Relaxed structures: MgSn2As2

Films of MgSn2As2 with (11-20) faces were cut to different thicknesses. Each has the bulk's composition, and bare surfaces. Indices refer to the conventional cell of the ordered crystal (R-3m). The in-plane lattice was held at the bulk's, and all atoms relaxed.

MgSn2As2 (R-3m), relaxed in rVV10 (our DFT code):
{"group": "R-3m", "cell": {"a": 4.129, "c": 25.975}, "sites": [["As", "6c", 0, 0, 0.3954], ["Mg", "3a", 0, 0, 0], ["Sn", "6c", 0, 0, 0.213]]}

The (11-20) surface of MgSn2As2 (R-3m), 4.0 Å film, relaxed in r2SCAN (our DFT code):
10
Lattice="8.7944 0.0197 0 -1.8842 6.7646 0 0 0 15.0183" pbc="T T F"
As 6.806 0.876 6.434
As 0.104 5.908 6.434
Sn 2.703 1.732 6.691
Sn 4.208 5.052 6.691
Mg -0.942 3.382 7.105
Mg 0 0 7.913
Sn 5.15 1.67 8.327
Sn 1.761 5.115 8.327
As 1.046 2.526 8.584
As 5.864 4.259 8.584

The (11-20) surface of MgSn2As2 (R-3m), 4.0 Å film, relaxed in PBEsol (VASP):
10
Lattice="8.6889 0.0001 0 -1.8766 6.7374 0 0 0 15.0183" pbc="T T F"
As 6.709 0.81 6.434
As 0.103 5.927 6.434
Sn 2.682 1.803 6.657
Sn 4.13 4.934 6.657
Mg -0.938 3.369 7.057
Mg 0 0 7.961
Sn 5.069 1.565 8.362
Sn 1.744 5.172 8.362
As 1.041 2.559 8.584
As 5.771 4.179 8.584

The (11-20) surface of MgSn2As2 (R-3m), 4.0 Å film, relaxed in rVV10 (our DFT code):
10
Lattice="8.9818 0.0273 0 -1.9187 6.8888 0 0 0 15.0183" pbc="T T F"
As 6.944 0.907 6.481
As 0.119 6.009 6.481
Sn 2.781 1.777 6.596
Sn 4.282 5.139 6.596
Mg -0.959 3.444 7.069
Mg 0 0 7.949
Sn 5.242 1.695 8.422
Sn 1.821 5.221 8.422
As 1.078 2.564 8.537
As 5.985 4.352 8.537

The (11-20) surface of MgSn2As2 (R-3m), 6.1 Å film, relaxed in r2SCAN (our DFT code):
15
Lattice="8.7944 0.0197 0 -1.8842 6.7646 0 0 0 17.0366" pbc="T T F"
As 6.975 0.898 6.546
As -0.064 5.886 6.546
Sn 2.811 1.559 6.599
Sn 4.099 5.226 6.599
Mg -0.942 3.382 6.917
Mg 0 0 8.518
Sn 5.287 1.491 8.518
As 1.154 2.66 8.518
As 5.756 4.125 8.518
Sn 1.623 5.294 8.518
Mg -0.942 3.382 10.12
Sn 2.811 1.559 10.438
Sn 4.099 5.226 10.438
As 6.975 0.898 10.491
As -0.064 5.886 10.491

The (11-20) surface of MgSn2As2 (R-3m), 6.1 Å film, relaxed in PBEsol (VASP):
15
Lattice="8.6889 0.0001 0 -1.8766 6.7374 0 0 0 17.0366" pbc="T T F"
As 6.919 0.835 6.509
As -0.106 5.903 6.509
Sn 2.851 1.585 6.634
Sn 3.961 5.152 6.634
Mg -0.938 3.369 6.909
Mg 0 0 8.518
Sn 5.284 1.419 8.518
As 1.146 2.657 8.518
As 5.667 4.08 8.518
Sn 1.528 5.319 8.518
Mg -0.938 3.369 10.128
Sn 2.851 1.585 10.403
Sn 3.961 5.152 10.403
As 6.919 0.835 10.528
As -0.106 5.903 10.528

The (11-20) surface of MgSn2As2 (R-3m), 6.1 Å film, relaxed in rVV10 (our DFT code):
15
Lattice="8.9818 0.0273 0 -1.9187 6.8888 0 0 0 17.0366" pbc="T T F"
As 7.171 0.902 6.521
As -0.108 6.014 6.521
Sn 2.883 1.595 6.56
Sn 4.18 5.321 6.56
Mg -0.959 3.444 6.884
Mg 0 0 8.518
Sn 5.415 1.509 8.518
As 1.166 2.718 8.518
As 5.897 4.198 8.518
Sn 1.648 5.407 8.518
Mg -0.959 3.444 10.153
As 7.171 0.902 10.516
Sn 2.883 1.595 10.477
Sn 4.18 5.321 10.477
As -0.108 6.014 10.516

The (11-20) surface of MgSn2As2 (R-3m), 8.1 Å film, relaxed in r2SCAN (our DFT code):
20
Lattice="8.7944 0.0197 0 -1.8842 6.7646 0 0 0 19.0548" pbc="T T F"
As 7.022 0.99 6.394
As -0.112 5.795 6.394
Sn 2.676 1.583 6.509
Sn 4.234 5.201 6.509
Mg -0.942 3.382 7.231
Mg 0 0 8.175
Sn 5.196 1.514 8.227
Sn 1.714 5.27 8.227
As 1.193 2.592 8.643
As 5.717 4.192 8.643
As 6.659 0.81 10.412
As 0.251 5.974 10.412
Sn 2.656 1.888 10.828
Sn 4.254 4.896 10.828
Mg -0.942 3.382 10.88
Mg 0 0 11.824
Sn 5.176 1.819 12.546
Sn 1.734 4.966 12.546
As 0.83 2.412 12.661
As 6.08 4.372 12.661

The (11-20) surface of MgSn2As2 (R-3m), 8.1 Å film, relaxed in PBEsol (VASP):
20
Lattice="8.6889 0.0001 0 -1.8766 6.7374 0 0 0 19.0548" pbc="T T F"
As 6.977 0.948 6.362
As -0.164 5.79 6.362
Sn 2.564 1.634 6.547
Sn 4.249 5.103 6.547
Mg -0.938 3.369 7.236
Sn 5.104 1.467 8.165
Sn 1.708 5.27 8.165
Mg 0 0 8.255
As 1.163 2.618 8.727
As 5.65 4.119 8.727
As 6.588 0.75 10.328
As 0.224 5.987 10.328
Mg -0.938 3.369 10.8
Sn 2.646 1.902 10.89
Sn 4.166 4.836 10.89
Mg 0 0 11.819
Sn 5.187 1.735 12.508
Sn 1.625 5.003 12.508
As 0.774 2.421 12.693
As 6.038 4.316 12.693

The (11-20) surface of MgSn2As2 (R-3m), 8.1 Å film, relaxed in rVV10 (our DFT code):
20
Lattice="8.9818 0.0273 0 -1.9187 6.8888 0 0 0 19.0548" pbc="T T F"
As 7.191 0.995 6.366
As -0.128 5.921 6.366
Sn 2.748 1.643 6.464
Sn 4.315 5.273 6.464
Mg -0.959 3.444 7.14
Mg 0 0 8.143
Sn 5.309 1.552 8.226
Sn 1.754 5.364 8.226
As 1.184 2.633 8.598
As 5.879 4.283 8.598
As 6.838 0.838 10.457
As 0.225 6.078 10.457
Sn 2.714 1.92 10.829
Sn 4.349 4.996 10.829
Mg -0.959 3.444 10.912
Mg 0 0 11.915
Sn 5.275 1.828 12.59
Sn 1.788 5.088 12.59
As 0.832 2.477 12.689
As 6.231 4.44 12.689
